Relaxed structures from a DFT study of the aqueous cleavage of the Si-O bond of Si(OH)-O at a corner of the prism Si6O9, on the edge between its two triangles, whose other corners bear H (a cluster model of SiO2) by HF; 3 further explicit waters

They can include metastable forms and fragments. Learned potentials proposed many of the starting structures.

The reactants' complex (1 F, 13 H, 13 O and 6 Si atoms, singlet), relaxed in B3LYP-D4 in a continuum of water:
33
pbc="F F F"
O -2.577 0.733 1.428
Si -1.013 0.7 1.117
O -0.387 -0.833 1.125
Si 1.063 -1.42 1.654
O 2.09 -1.452 0.383
Si 2.717 -0.42 -0.717
O 3.469 0.806 0.072
Si 2.938 2.278 0.582
O 2.4 2.134 2.118
Si 1.293 1.271 2.956
O 1.611 -0.331 2.752
O -0.182 1.506 2.272
O 1.661 2.634 -0.392
Si 0.637 1.687 -1.258
O 1.463 0.281 -1.537
O -0.668 1.344 -0.344
F -3.843 -1.939 -1.394
O -4.323 0.564 -0.496
O -1.563 -2.478 -0.921
O -0.078 -1.691 -3.007
H -3.27 0.676 0.695
H 0.927 -2.755 2.222
H 3.614 -1.129 -1.619
H 3.982 3.291 0.507
H 1.314 1.657 4.36
H 0.228 2.317 -2.507
H -1.228 -1.957 -0.164
H -5.237 0.623 -0.178
H -2.846 -2.164 -1.181
H -4.228 -0.348 -0.853
H 0.526 -2.374 -3.339
H -0.994 -2.212 -1.697
H 0.505 -0.998 -2.641

The products' complex (1 F, 13 H, 13 O and 6 Si atoms, singlet), relaxed in B3LYP-D4 in a continuum of water:
33
pbc="F F F"
O -0.157 2.073 0.402
Si -1.278 1.644 -0.656
O -0.655 1.586 -2.158
Si -0.607 0.422 -3.325
O 0.901 -0.184 -3.411
Si 1.946 -1.223 -2.709
O 1.105 -2.519 -2.141
Si 0.418 -2.806 -0.678
O -1.155 -2.369 -0.731
Si -2.124 -1.186 -1.292
O -1.634 -0.751 -2.798
O -1.906 0.16 -0.355
O 1.196 -1.82 0.389
Si 2.439 -0.728 0.239
O 2.614 -0.52 -1.388
O 2.082 0.656 0.993
F -2.482 2.696 -0.629
O -0.84 -0.913 2.345
O -0.042 0.992 4.141
O -0.615 3.152 2.653
H 1.277 1.183 0.762
H -1.011 0.952 -4.622
H 2.958 -1.626 -3.68
H 0.521 -4.211 -0.3
H -3.512 -1.63 -1.278
H 3.667 -1.261 0.828
H -0.076 -1.257 1.849
H -1.379 -0.476 1.664
H -0.358 2.544 1.297
H -0.398 2.413 3.287
H -0.327 0.274 3.521
H -0.585 0.874 4.935
H 0.018 3.861 2.846

An intermediate (1 F, 13 H, 13 O and 6 Si atoms, singlet), relaxed in B3LYP-D4 in a continuum of water:
33
pbc="F F F"
O 0.597 -2.953 -0.202
Si 1.224 -1.402 -0.353
O 2.487 -0.835 0.581
Si 2.806 0.245 1.746
O 3.07 1.718 1.069
Si 2.28 2.775 0.109
O 0.872 3.215 0.839
Si -0.647 2.595 0.732
O -0.832 1.444 1.873
Si -0.084 0.015 2.217
O 1.459 0.344 2.686
O -0.023 -0.871 0.86
O -0.738 1.892 -0.76
Si 0.446 1.246 -1.73
O 1.832 2.013 -1.275
O 0.595 -0.337 -1.481
F 2.35 -1.991 -1.505
O -3.244 0.689 -1.361
O -2.475 -1.297 0.057
O -1.947 -3.492 -1.104
H 1.11 -3.592 -0.721
H 3.974 -0.126 2.539
H 3.126 3.932 -0.158
H -1.664 3.627 0.889
H -0.826 -0.628 3.301
H 0.123 1.519 -3.127
H -2.325 -4.273 -0.67
H -3.338 0.51 -2.31
H -2.466 1.277 -1.282
H -2.798 -0.543 -0.562
H -1.013 -3.433 -0.784
H -2.409 -2.188 -0.457
H -1.521 -1.094 0.342

An intermediate (1 F, 13 H, 13 O and 6 Si atoms, singlet), relaxed in B3LYP-D4 in a continuum of water:
33
pbc="F F F"
O 2.391 -0.176 -1.736
Si 0.819 -0.619 -1.586
O -0.44 0.053 -2.426
Si -1.951 -0.545 -2.619
O -3.011 0.587 -2.093
Si -3.122 1.483 -0.731
O -3.419 0.487 0.544
Si -2.407 -0.257 1.606
O -2.047 -1.749 1.042
Si -1.236 -2.302 -0.269
O -2.049 -1.856 -1.625
O 0.208 -1.514 -0.316
O -1.029 0.64 1.602
Si -0.399 1.706 0.528
O -1.647 2.149 -0.436
O 0.782 0.974 -0.376
F 0.981 -1.95 -2.608
O 3.202 0.723 2.56
O 2.983 1.975 0.225
O 1.581 -1.441 2.174
H 2.908 -0.757 -2.314
H -2.27 -0.904 -3.997
H -4.161 2.495 -0.877
H -2.996 -0.354 2.936
H -1.101 -3.752 -0.182
H 0.203 2.852 1.203
H 2.599 -0.055 2.441
H 2.808 1.244 3.277
H 1.136 -1.445 1.302
H 3.677 1.646 -0.369
H 1.754 1.374 -0.184
H 3.155 1.543 1.112
H 2.099 -2.259 2.193
